Relaxed structures from a DFT study of an ordered monolayer of the carboxylic acid C3H6O2 (R-COOH → RCOO* + ½ H2, R = ethyl) on bare Cu(111)

They can include metastable forms, forms that only their symmetry keeps from distorting, and reference structures, such as a clean host or a free molecule. Many lattices were held, and may come from another functional. Learned potentials proposed many of the starting structures, and made any amorphous part.

A slab (6 C, 28 Cu, 10 H and 4 O atoms), relaxed in rev-vdW-DF2 with the first 14 atoms held:
48
Lattice="-6.2938 6.5407 0 -3.7763 -2.1802 0 0 0 30" pbc="T T F"
Cu -3.776 -0.727 1
Cu -1.259 -0.727 1
Cu -5.035 1.453 1
Cu -2.518 1.453 1
Cu -8.811 3.634 1
Cu -6.294 3.634 1
Cu -3.776 3.634 1
Cu -2.518 -1.453 3.055
Cu -6.294 0.727 3.055
Cu -3.776 0.727 3.055
Cu -1.259 0.727 3.055
Cu -7.553 2.907 3.055
Cu -5.035 2.907 3.055
Cu -6.294 5.087 3.055
Cu -5.017 -0.015 5.132
Cu -2.531 -0.013 5.142
Cu -3.772 2.2 5.108
Cu -6.309 2.189 5.161
Cu -7.543 4.34 5.178
Cu -10.049 4.355 5.161
Cu -5.033 4.37 5.217
Cu -1.274 -0.716 7.148
Cu -5.01 1.437 7.109
Cu -2.505 1.442 7.159
Cu -3.788 -0.697 7.314
Cu -6.283 3.638 7.291
Cu -3.741 3.603 7.263
Cu -8.809 3.666 7.31
O -3.866 2.859 9.127
O -6.09 3.281 9.238
O -4.134 -0.963 9.289
O -8.925 3.882 9.287
C -5.003 2.849 9.733
C -3.549 -1.962 9.836
H -5.134 1.096 10.821
H -6.888 5.26 11.022
C -5.047 2.168 11.083
H -2.16 0.75 11.193
C -6.526 6.289 11.203
H -7.149 2.577 11.432
H -4.067 2.288 11.57
H -9.405 3.998 11.838
C -1.308 0.593 11.873
C -6.2 2.588 11.989
H -4.698 -0.599 12.164
H -6.047 3.604 12.383
H -1.674 0.092 12.783
H -6.282 1.905 12.849

A slab (6 C, 28 Cu, 10 H and 4 O atoms), relaxed in rev-vdW-DF2 with the first 14 atoms held:
48
Lattice="-6.2938 6.5407 0 -3.7763 -2.1802 0 0 0 30" pbc="T T F"
Cu -3.776 -0.727 1
Cu -1.259 -0.727 1
Cu -5.035 1.453 1
Cu -2.518 1.453 1
Cu -8.811 3.634 1
Cu -6.294 3.634 1
Cu -3.776 3.634 1
Cu -2.518 -1.453 3.055
Cu -6.294 0.727 3.055
Cu -3.776 0.727 3.055
Cu -1.259 0.727 3.055
Cu -7.553 2.907 3.055
Cu -5.035 2.907 3.055
Cu -6.294 5.087 3.055
Cu -5.019 -0.012 5.125
Cu -3.764 2.188 5.107
Cu -2.511 -0.027 5.166
Cu -0.016 -0.003 5.192
Cu -6.309 2.201 5.16
Cu -5.03 4.349 5.165
Cu -7.529 4.367 5.188
Cu -5.011 1.446 7.106
Cu -2.512 1.455 7.153
Cu -8.8 3.623 7.166
Cu -3.735 3.621 7.243
Cu -3.801 -0.699 7.273
Cu -1.269 -0.73 7.337
Cu -6.262 3.638 7.327
O -3.728 2.987 9.144
O -3.806 -0.607 9.266
O -5.95 3.407 9.293
O -7.874 5.506 9.287
C -2.735 -1.013 9.833
C -4.848 2.99 9.773
H -5.001 1.293 10.957
H -9.303 3.833 10.996
C -2.849 -1.632 11.214
C -4.854 2.372 11.154
H -1.161 1.063 11.524
H -3.847 2.475 11.587
H -6.928 2.817 11.599
H -8.167 4.987 11.714
C -3.989 -1.111 12.083
C -5.945 2.895 12.083
H -5.779 3.953 12.34
H -3.794 -0.082 12.421
H -4.106 -1.74 12.979
H -5.964 2.318 13.021

A slab (6 C, 28 Cu, 10 H and 4 O atoms), relaxed in rev-vdW-DF2 with the first 14 atoms held:
48
Lattice="-6.2938 6.5407 0 -3.7763 -2.1802 0 0 0 30" pbc="T T F"
Cu -3.776 -0.727 1
Cu -1.259 -0.727 1
Cu -5.035 1.453 1
Cu -2.518 1.453 1
Cu -8.811 3.634 1
Cu -6.294 3.634 1
Cu -3.776 3.634 1
Cu -2.518 -1.453 3.055
Cu -6.294 0.727 3.055
Cu -3.776 0.727 3.055
Cu -1.259 0.727 3.055
Cu -7.553 2.907 3.055
Cu -5.035 2.907 3.055
Cu -6.294 5.087 3.055
Cu -5.02 -0.017 5.125
Cu -6.288 2.195 5.13
Cu -3.77 2.168 5.124
Cu -5.04 4.366 5.13
Cu -2.513 -0.034 5.23
Cu -0.029 0.01 5.21
Cu -7.538 4.367 5.159
Cu -5.008 1.448 7.14
Cu -3.8 3.651 7.149
Cu -2.509 1.432 7.165
Cu -8.792 3.639 7.159
Cu -6.268 3.622 7.251
Cu -3.744 -0.727 7.396
Cu -7.518 5.792 7.395
O -6.038 0.576 8.767
O -6.115 3.608 9.235
O -7.41 5.464 9.397
O -4.101 -0.304 9.503
C -5.261 0.121 9.722
C -6.77 4.486 9.898
C -5.921 0.063 11.078
H -2.55 1.216 11.122
H -3.014 2.919 11.053
C -6.765 4.299 11.408
H -6.894 3.219 11.591
H -8.805 4.961 11.703
H -5.744 4.538 11.758
H -1.295 -0.347 12.077
C -7.811 5.12 12.148
H -4.117 -0.276 12.254
C -5.025 0.341 12.281
H -4.721 1.398 12.313
H -5.564 0.115 13.214
H -7.848 4.843 13.213

A slab (3 C, 16 Cu, 5 H and 2 O atoms), relaxed in rev-vdW-DF2 with the first 8 atoms held:
26
Lattice="-2.5175 4.3604 0 -3.7763 -2.1802 0 0 0 30" pbc="T T F"
Cu -3.776 -0.727 1
Cu -1.259 -0.727 1
Cu -5.035 1.453 1
Cu -2.518 1.453 1
Cu -2.517 -1.454 3.055
Cu -3.776 0.727 3.055
Cu -1.259 0.727 3.055
Cu -2.517 2.907 3.055
Cu -2.495 0.022 5.133
Cu -6.265 2.18 5.122
Cu -5.036 0.014 5.154
Cu -3.761 2.161 5.182
Cu -3.741 -0.711 7.131
Cu -1.23 -0.71 7.15
Cu -2.479 1.446 7.301
Cu -5.028 1.49 7.289
O -5.195 1.423 9.272
O -2.112 1.443 9.267
C -1.694 2.5 9.853
H -3.231 -0.587 11.16
H -0.732 0.368 11.315
C -1.469 2.412 11.349
C -4.18 -0.825 11.667
H -4.947 1.223 11.717
H -2.427 2.139 11.823
H -4 -0.876 12.752

A slab (3 C, 16 Cu, 5 H and 2 O atoms), relaxed in rev-vdW-DF2 with the first 8 atoms held:
26
Lattice="5.035 0 0 2.5175 4.3604 0 0 0 30" pbc="T T F"
Cu 2.518 1.453 1
Cu 5.035 1.453 1
Cu 3.776 3.634 1
Cu 6.294 3.634 1
Cu 1.259 0.727 3.055
Cu 3.776 0.727 3.055
Cu 2.518 2.907 3.055
Cu 5.035 2.907 3.055
Cu 1.266 2.171 5.115
Cu 3.767 2.182 5.143
Cu 2.535 4.348 5.126
Cu 2.509 0.006 5.166
Cu 5.038 1.424 7.135
Cu 6.312 3.625 7.132
Cu 2.515 1.444 7.276
Cu 3.81 3.607 7.274
O 2.17 1.873 9.21
O 3.84 3.403 9.262
C 2.913 2.72 9.815
H 5.889 4.214 10.813
H 4.893 0.785 10.936
C 2.619 3.006 11.271
C 6.838 4.307 11.365
H 2.061 2.16 11.699
H 3.575 3.116 11.809
H 4.092 0.18 12.417

A slab (3 C, 16 Cu, 5 H and 2 O atoms), relaxed in rev-vdW-DF2 with the first 8 atoms held:
26
Lattice="5.035 0 0 2.5175 4.3604 0 0 0 30" pbc="T T F"
Cu 2.518 1.453 1
Cu 5.035 1.453 1
Cu 3.776 3.634 1
Cu 6.294 3.634 1
Cu 1.259 0.727 3.055
Cu 3.776 0.727 3.055
Cu 2.518 2.907 3.055
Cu 5.035 2.907 3.055
Cu 1.266 2.175 5.111
Cu 3.767 2.185 5.144
Cu 2.535 4.35 5.123
Cu 2.509 0.009 5.165
Cu 5.042 1.429 7.131
Cu 6.313 3.63 7.131
Cu 2.522 1.453 7.272
Cu 3.816 3.616 7.274
O 2.121 1.934 9.189
O 3.807 3.445 9.266
C 2.859 2.781 9.804
H 5.841 4.331 10.745
H 4.868 0.865 10.873
C 2.533 3.087 11.248
C 4.267 0.05 11.309
H 1.941 2.261 11.669
H 3.477 3.178 11.81
H 4.029 0.308 12.352

A slab (3 C, 20 Cu, 5 H and 2 O atoms), relaxed in rev-vdW-DF2 with the first 10 atoms held:
30
Lattice="-5.035 4.3604 0 -3.7763 -2.1802 0 0 0 30" pbc="T T F"
Cu -3.776 -0.727 1
Cu -1.259 -0.727 1
Cu -7.552 1.453 1
Cu -5.035 1.453 1
Cu -2.518 1.453 1
Cu -2.518 -1.453 3.055
Cu -6.294 0.727 3.055
Cu -3.776 0.727 3.055
Cu -1.259 0.727 3.055
Cu -5.035 2.907 3.055
Cu -5.038 -0.01 5.128
Cu -2.518 -0.024 5.11
Cu -5.022 4.324 5.146
Cu -6.299 2.133 5.173
Cu -3.805 2.166 5.193
Cu -3.769 -0.753 7.173
Cu -2.501 1.395 7.159
Cu -6.306 3.625 7.174
Cu -7.571 1.445 7.321
Cu -5.03 1.403 7.303
O -5.194 1.03 9.256
O -7.413 1.496 9.31
C -6.312 1.166 9.865
H -3.014 0.911 11.036
H -5.047 -0.921 11.17
C -6.324 0.843 11.344
C -2.265 1.526 11.559
H -7.301 1.127 11.759
H -5.544 1.448 11.837
H -2.298 1.279 12.631

A slab (3 C, 20 Cu, 5 H and 2 O atoms), relaxed in rev-vdW-DF2 with the first 10 atoms held:
30
Lattice="-5.035 4.3604 0 -3.7763 -2.1802 0 0 0 30" pbc="T T F"
Cu -3.776 -0.727 1
Cu -1.259 -0.727 1
Cu -7.552 1.453 1
Cu -5.035 1.453 1
Cu -2.518 1.453 1
Cu -2.518 -1.453 3.055
Cu -6.294 0.727 3.055
Cu -3.776 0.727 3.055
Cu -1.259 0.727 3.055
Cu -5.035 2.907 3.055
Cu -3.777 -2.177 5.137
Cu -2.526 -0.025 5.122
Cu -6.281 2.145 5.138
Cu -5.045 -0.021 5.192
Cu -3.791 2.135 5.153
Cu -7.574 1.418 7.163
Cu -2.526 1.407 7.207
Cu -6.271 3.599 7.151
Cu -3.763 -0.778 7.268
Cu -5.101 1.43 7.333
O -3.055 0.197 9.02
O -4.967 1.342 9.384
C -3.867 0.856 9.785
H -1.347 0.521 10.988
C -3.433 1.103 11.214
H -3.246 2.191 11.277
H -2.388 -0.774 11.597
C -2.203 0.31 11.646
H -4.301 0.91 11.866
H -1.923 0.567 12.68

A slab (3 C, 20 Cu, 5 H and 2 O atoms), relaxed in rev-vdW-DF2 with the first 10 atoms held:
30
Lattice="-5.035 4.3604 0 -3.7763 -2.1802 0 0 0 30" pbc="T T F"
Cu -3.776 -0.727 1
Cu -1.259 -0.727 1
Cu -7.552 1.453 1
Cu -5.035 1.453 1
Cu -2.518 1.453 1
Cu -2.518 -1.453 3.055
Cu -6.294 0.727 3.055
Cu -3.776 0.727 3.055
Cu -1.259 0.727 3.055
Cu -5.035 2.907 3.055
Cu -2.533 -0.036 5.132
Cu -0.007 -0.002 5.149
Cu -3.797 2.146 5.135
Cu -5.026 -0.018 5.173
Cu -6.278 2.138 5.151
Cu -2.536 1.41 7.14
Cu -7.568 1.404 7.167
Cu -6.312 3.591 7.165
Cu -3.788 -0.792 7.318
Cu -5.068 1.425 7.345
O -3.698 -0.591 9.296
O -4.84 1.368 9.331
C -4.166 0.438 9.891
H -1.83 -0.125 11.344
C -3.891 0.58 11.378
H -3.687 1.647 11.565
H -3.013 -1.38 11.746
C -2.767 -0.318 11.89
H -4.842 0.364 11.901
H -2.591 -0.14 12.961
